Relaxed structures from a DFT study of P on C's site in SiC (P63mc); 4H polytype

They can include metastable forms, forms that only their symmetry keeps from distorting, and reference structures, such as a clean host or a free molecule. Many lattices were held, and may come from another functional. Learned potentials proposed many of the starting structures, and made any amorphous part.

A supercell with the defect (47 C, 1 P and 48 Si atoms, charge +1), relaxed in r2SCAN:
96
Lattice="9.2337 5.3311 0 -9.2337 5.3311 0 0 5.3311 10.0772" pbc="T T T"
Si -6.152 5.33 -0.001
Si 3.074 5.331 -0.001
P -1.539 2.665 1.866
C 1.588 2.665 1.889
C -6.15 5.327 1.891
C 3.071 5.327 1.891
C 6.129 5.288 1.889
C -3.103 5.373 1.889
C 0.024 5.374 1.889
C -4.618 7.996 1.882
C -1.54 8.003 1.891
C 1.539 7.996 1.882
C 4.567 7.997 1.888
C 0.025 10.62 1.889
Si -4.621 4.443 2.532
Si 1.543 4.443 2.532
Si 4.593 4.415 2.522
Si -6.122 7.1 2.522
Si -3.09 7.141 2.522
Si 0.012 7.141 2.522
Si 3.044 7.1 2.522
Si 1.563 9.746 2.522
Si -1.539 9.77 2.531
Si 0.204 1.66 2.6
Si -1.539 4.676 2.6
Si 5.952 6.992 2.601
C 1.539 4.438 4.42
C -6.151 7.103 4.414
C -3.079 7.113 4.416
C 0.003 7.113 4.416
C 3.075 7.103 4.414
C -4.621 9.768 4.415
C -1.538 9.777 4.421
C 1.544 9.768 4.415
C 4.618 9.769 4.42
C 0.027 12.425 4.45
C -1.539 4.472 4.451
C 6.13 7.095 4.45
Si 3.077 5.329 5.043
Si -4.621 7.995 5.039
Si -1.539 7.998 5.039
Si 1.543 7.995 5.039
Si 7.695 7.998 5.03
Si 3.078 10.661 5.043
Si -3.094 5.342 5.054
Si 0.016 5.342 5.054
Si -7.677 7.999 5.061
Si 4.599 7.999 5.061
Si -3.084 10.649 5.054
Si 0.007 10.649 5.054
C 0.01 5.329 6.926
C -4.627 7.993 6.92
C -1.54 7.996 6.931
C 1.547 7.993 6.92
C 4.611 7.998 6.937
C -6.156 10.662 6.928
C -3.082 10.666 6.926
C 0.002 10.666 6.926
C 3.076 10.662 6.928
C 6.143 10.66 6.926
C -1.54 13.328 6.917
C 1.543 13.33 6.937
Si -1.54 6.196 7.522
Si -3.102 8.895 7.524
Si 0.021 8.895 7.524
Si 1.543 6.222 7.558
Si -6.157 8.89 7.561
Si 3.076 8.89 7.561
Si 6.152 8.884 7.555
Si -4.622 11.553 7.559
Si -1.54 11.552 7.552
Si 1.541 11.553 7.559
Si 4.61 11.553 7.558
Si 0 14.215 7.555
C -1.54 6.188 9.41
C -3.108 8.903 9.411
C 0.028 8.902 9.411
C 6.155 8.885 9.449
C -1.54 11.556 9.449
C -0.001 14.216 9.449
C 1.541 6.221 9.454
C -6.158 8.889 9.453
C 3.078 8.889 9.454
C -4.619 11.554 9.452
C 1.539 11.554 9.452
C 4.612 11.552 9.454
Si -1.539 7.997 9.794
Si 1.55 7.993 10.068
Si 4.616 7.998 10.069
Si -9.224 10.657 10.066
Si -3.079 10.675 10.066
Si 0.001 10.675 10.066
Si 6.145 10.657 10.066
Si -1.539 13.333 10.074
Si 1.539 13.329 10.069
Si 4.606 13.324 10.068

A supercell with the defect (47 C, 1 P and 48 Si atoms, charge +1), relaxed in HSE06:
96
Lattice="9.2337 5.3311 0 -9.2337 5.3311 0 0 5.3311 10.0772" pbc="T T T"
P -1.539 2.665 1.865
C 1.588 2.665 1.889
C -6.151 5.327 1.891
C 3.071 5.327 1.891
C 6.129 5.288 1.889
C -3.103 5.374 1.889
C 0.024 5.375 1.889
C -4.618 7.996 1.882
C -1.54 8.003 1.891
C 1.539 7.996 1.882
C 4.566 7.996 1.888
C 0.025 10.619 1.889
Si -4.621 4.443 2.532
Si 1.543 4.443 2.532
Si 4.593 4.414 2.522
Si -6.121 7.1 2.522
Si -3.09 7.142 2.522
Si 0.012 7.142 2.522
Si 3.044 7.1 2.521
Si 1.563 9.745 2.522
Si -1.539 9.77 2.532
Si 0.206 1.659 2.601
Si -1.539 4.678 2.601
Si 5.95 6.99 2.602
C 1.539 4.437 4.42
C -6.152 7.103 4.414
C -3.079 7.113 4.416
C 0.003 7.113 4.416
C 3.075 7.103 4.414
C -4.621 9.768 4.415
C -1.538 9.777 4.422
C 1.544 9.768 4.415
C 4.618 9.769 4.42
C -1.538 4.472 4.452
C 6.13 7.095 4.451
C 0.027 12.425 4.451
Si 3.077 5.329 5.042
Si -4.621 7.994 5.039
Si -1.539 7.998 5.039
Si 1.543 7.994 5.038
Si 7.695 7.998 5.029
Si 3.078 10.661 5.042
Si -3.094 5.342 5.054
Si 0.016 5.342 5.054
Si -7.677 7.999 5.061
Si 4.599 7.999 5.061
Si -3.085 10.649 5.054
Si 0.007 10.649 5.054
C 0.011 5.329 6.927
C -4.627 7.993 6.919
C -1.54 7.996 6.933
C 1.547 7.993 6.919
C 4.61 7.998 6.938
C -6.156 10.662 6.928
C -3.082 10.666 6.927
C 0.002 10.666 6.927
C 3.076 10.662 6.928
C 6.143 10.66 6.927
C -1.54 13.328 6.917
C 1.543 13.33 6.938
Si -1.54 6.195 7.522
Si -3.103 8.896 7.524
Si 0.022 8.896 7.524
Si 1.543 6.222 7.558
Si -6.157 8.89 7.561
Si 3.076 8.89 7.561
Si 6.153 8.884 7.555
Si -4.622 11.553 7.559
Si -1.54 11.552 7.552
Si 1.541 11.554 7.559
Si 4.61 11.553 7.558
Si 0 14.215 7.555
C -1.54 6.188 9.409
C -3.108 8.903 9.411
C 0.028 8.903 9.411
C 6.155 8.885 9.449
C -1.54 11.556 9.45
C -0.001 14.216 9.449
C 1.542 6.221 9.454
C -6.157 8.889 9.453
C 3.077 8.889 9.454
C -4.619 11.554 9.452
C 1.539 11.554 9.452
C 4.612 11.552 9.454
Si -1.539 7.997 9.791
Si 1.549 7.993 10.068
Si 4.616 7.998 10.069
Si -9.224 10.657 10.066
Si -6.152 10.662 10.076
Si -3.079 10.675 10.065
Si 0 10.675 10.066
Si 3.074 10.662 10.076
Si 6.145 10.657 10.066
Si -1.539 13.333 10.074
Si 1.539 13.33 10.069
Si 4.606 13.324 10.068

A supercell with the defect (47 C, 1 P and 48 Si atoms, charge +1), relaxed in PBEsol:
96
Lattice="9.2337 5.3311 0 -9.2337 5.3311 0 0 5.3311 10.0772" pbc="T T T"
Si -6.152 5.331 -0.001
Si 3.074 5.331 -0.001
P -1.539 2.665 1.863
C 1.589 2.667 1.887
C -6.151 5.327 1.891
C 3.072 5.327 1.891
C 6.13 5.286 1.888
C -3.106 5.374 1.888
C 0.026 5.375 1.888
C -4.618 7.996 1.881
C -1.54 8.003 1.891
C 1.539 7.996 1.881
C 4.565 7.998 1.887
C 0.024 10.617 1.888
Si -4.62 4.443 2.532
Si 1.543 4.443 2.532
Si 4.593 4.414 2.522
Si -6.121 7.1 2.522
Si -3.089 7.142 2.522
Si 0.012 7.142 2.522
Si 3.044 7.1 2.522
Si 1.563 9.745 2.522
Si -1.539 9.77 2.532
Si 0.208 1.658 2.602
Si -1.539 4.681 2.603
Si 5.948 6.989 2.603
C 1.539 4.437 4.42
C -6.152 7.103 4.413
C -3.079 7.112 4.416
C 0.002 7.112 4.416
C 3.076 7.103 4.413
C -4.62 9.768 4.415
C -1.538 9.777 4.422
C 1.544 9.768 4.414
C 4.618 9.769 4.42
C -1.538 4.472 4.454
C 6.131 7.095 4.453
C 0.026 12.426 4.452
Si 3.078 5.33 5.042
Si -4.621 7.994 5.039
Si -1.539 7.998 5.04
Si 1.544 7.994 5.038
Si 7.695 7.998 5.028
Si 3.078 10.661 5.043
Si -3.095 5.342 5.054
Si 0.017 5.342 5.054
Si -7.676 8 5.061
Si 4.599 8 5.062
Si -3.084 10.649 5.054
Si 0.007 10.649 5.054
C 0.012 5.329 6.927
C -4.628 7.993 6.919
C -1.54 7.996 6.935
C 1.548 7.993 6.919
C 4.61 7.998 6.939
C -6.156 10.662 6.928
C -3.082 10.667 6.927
C 0.002 10.667 6.927
C 3.075 10.662 6.928
C 6.142 10.659 6.927
C -1.54 13.328 6.916
C 1.543 13.33 6.938
Si -1.541 6.195 7.521
Si -3.103 8.896 7.524
Si 0.022 8.896 7.524
Si 1.543 6.222 7.559
Si -6.157 8.89 7.561
Si 3.076 8.89 7.561
Si 6.153 8.883 7.555
Si -4.622 11.553 7.559
Si -1.541 11.553 7.552
Si 1.541 11.554 7.559
Si 4.61 11.553 7.559
Si 0 14.214 7.555
C -1.54 6.185 9.409
C -3.11 8.904 9.411
C 0.031 8.904 9.411
C 6.155 8.885 9.449
C -1.54 11.556 9.45
C -0.002 14.216 9.449
C 1.541 6.221 9.454
C -6.158 8.889 9.453
C 3.078 8.889 9.454
C -4.62 11.554 9.452
C 1.54 11.554 9.452
C 4.612 11.552 9.454
Si -1.539 7.997 9.785
Si 1.549 7.993 10.069
Si 4.617 7.998 10.069
Si -9.224 10.657 10.066
Si -3.079 10.674 10.066
Si 0.001 10.675 10.066
Si 6.146 10.657 10.066
Si -1.539 13.333 10.074
Si 1.539 13.33 10.069
Si 4.606 13.325 10.068

A supercell with the defect (47 C, 1 P and 48 Si atoms, charge +1), relaxed in RPBE:
96
Lattice="9.2337 5.3311 0 -9.2337 5.3311 0 0 5.3311 10.0772" pbc="T T T"
Si 3.074 5.331 -0.001
P -1.539 2.665 1.864
C 1.589 2.667 1.887
C -6.151 5.327 1.891
C 3.072 5.327 1.891
C 6.131 5.286 1.888
C -3.106 5.373 1.887
C 0.026 5.374 1.887
C -4.618 7.996 1.881
C -1.54 8.003 1.891
C 1.539 7.996 1.881
C 4.566 7.999 1.887
C 0.023 10.617 1.887
Si -4.621 4.443 2.532
Si 1.543 4.443 2.532
Si 4.593 4.415 2.522
Si -6.122 7.1 2.522
Si -3.089 7.141 2.522
Si 0.011 7.142 2.522
Si 3.044 7.1 2.522
Si 1.563 9.746 2.522
Si -1.539 9.77 2.532
Si 0.207 1.659 2.602
Si -1.539 4.68 2.602
Si 5.949 6.99 2.602
C 1.539 4.437 4.419
C -6.152 7.103 4.413
C -3.079 7.112 4.416
C 0.002 7.113 4.416
C 3.076 7.103 4.413
C -4.621 9.768 4.415
C -1.538 9.777 4.422
C 1.544 9.768 4.415
C 4.618 9.769 4.42
C -1.538 4.471 4.454
C 6.131 7.096 4.452
C 0.026 12.426 4.452
Si 3.077 5.329 5.042
Si -4.621 7.995 5.039
Si -1.539 7.998 5.04
Si 1.543 7.994 5.038
Si 7.695 7.998 5.027
Si 3.078 10.661 5.043
Si -3.094 5.342 5.054
Si 0.016 5.342 5.054
Si -7.676 8 5.061
Si 4.599 8 5.061
Si -3.084 10.649 5.054
Si 0.007 10.649 5.054
C 0.011 5.329 6.927
C -4.628 7.993 6.919
C -1.54 7.996 6.935
C 1.548 7.993 6.919
C 4.61 7.998 6.938
C -6.156 10.662 6.928
C -3.081 10.667 6.927
C 0.002 10.667 6.927
C 3.076 10.662 6.928
C 6.142 10.66 6.927
C -1.54 13.328 6.916
C 1.543 13.33 6.938
Si -1.541 6.195 7.522
Si -3.103 8.896 7.524
Si 0.022 8.895 7.524
Si 1.543 6.222 7.559
Si -6.157 8.89 7.561
Si 3.076 8.89 7.561
Si 6.153 8.883 7.555
Si -4.622 11.553 7.559
Si -1.541 11.553 7.553
Si 1.541 11.553 7.559
Si 4.61 11.553 7.559
Si 0 14.214 7.555
C -1.54 6.185 9.41
C -3.11 8.904 9.411
C 0.031 8.904 9.412
C 6.155 8.885 9.449
C -1.54 11.556 9.449
C -0.002 14.216 9.449
C 1.541 6.221 9.454
C -6.158 8.889 9.453
C 3.078 8.889 9.453
C -4.62 11.554 9.452
C 1.54 11.554 9.452
C 4.612 11.552 9.454
Si -1.539 7.997 9.787
Si 1.549 7.993 10.068
Si 4.617 7.998 10.068
Si -9.224 10.657 10.066
Si -6.152 10.662 10.076
Si -3.079 10.675 10.066
Si 0.001 10.675 10.066
Si 6.146 10.657 10.066
Si -1.539 13.333 10.074
Si 1.539 13.329 10.068
Si 4.606 13.324 10.068
